Relaxed structures: P4/mmm MnIr(112) on Fm-3m Au(111)

3 cells of MnIr(112) on 8 of Au(111), with [11-1] along [1-21]; the film is strained by +0.5% and −4.5% in the plane and +2.2% along its normal. The learned potential PET-MAD placed the film on the substrate, for up to three pairs of terminations. DFT then relaxed up to 6 Å on each side of the interface, with the rest of the substrate held and the rest of the film rigid, and the same atoms of each slab alone.

The strained slab of P4/mmm MnIr(112) alone (27 Ir and 27 Mn atoms), relaxed in r2SCAN+rVV10:
54
Lattice="0 5.0357 0 -11.6294 0 0 0 0 24" pbc="T T F"
Mn -9.689 3.761 6.649
Mn -5.812 3.761 6.649
Mn -1.936 3.761 6.649
Ir -9.689 1.256 6.856
Ir -5.813 1.256 6.856
Ir -1.936 1.256 6.856
Ir -11.627 4.939 7.977
Ir -7.751 4.939 7.977
Ir -3.874 4.939 7.977
Mn -11.627 2.419 8.065
Mn -7.751 2.419 8.065
Mn -3.874 2.419 8.065
Mn -9.689 1.055 9.389
Mn -5.813 1.055 9.389
Mn -1.936 1.055 9.389
Ir -9.689 3.576 9.361
Ir -5.813 3.576 9.361
Ir -1.936 3.576 9.361
Ir -11.627 2.235 10.71
Ir -7.751 2.235 10.71
Ir -3.874 2.235 10.71
Mn -11.627 4.748 10.672
Mn -7.751 4.748 10.672
Mn -3.874 4.748 10.672
Ir -9.689 0.881 12
Ir -5.813 0.881 12
Ir -1.936 0.881 12
Mn -9.689 3.398 12
Mn -5.813 3.398 12
Mn -1.936 3.398 12
Mn -11.627 2.052 13.345
Mn -7.751 2.052 13.345
Mn -3.874 2.052 13.345
Ir -11.627 4.57 13.345
Ir -7.751 4.57 13.345
Ir -3.874 4.57 13.345
Mn -9.689 0.705 14.691
Mn -5.813 0.705 14.691
Mn -1.936 0.705 14.691
Ir -9.689 3.223 14.691
Ir -5.813 3.223 14.691
Ir -1.936 3.223 14.691
Ir -11.627 1.876 16.036
Ir -7.751 1.876 16.036
Ir -3.874 1.876 16.036
Mn -11.627 4.394 16.036
Mn -7.751 4.394 16.036
Mn -3.874 4.394 16.036
Ir -9.689 0.53 17.381
Ir -5.813 0.53 17.381
Ir -1.936 0.53 17.381
Mn -9.689 3.047 17.381
Mn -5.813 3.047 17.381
Mn -1.936 3.047 17.381
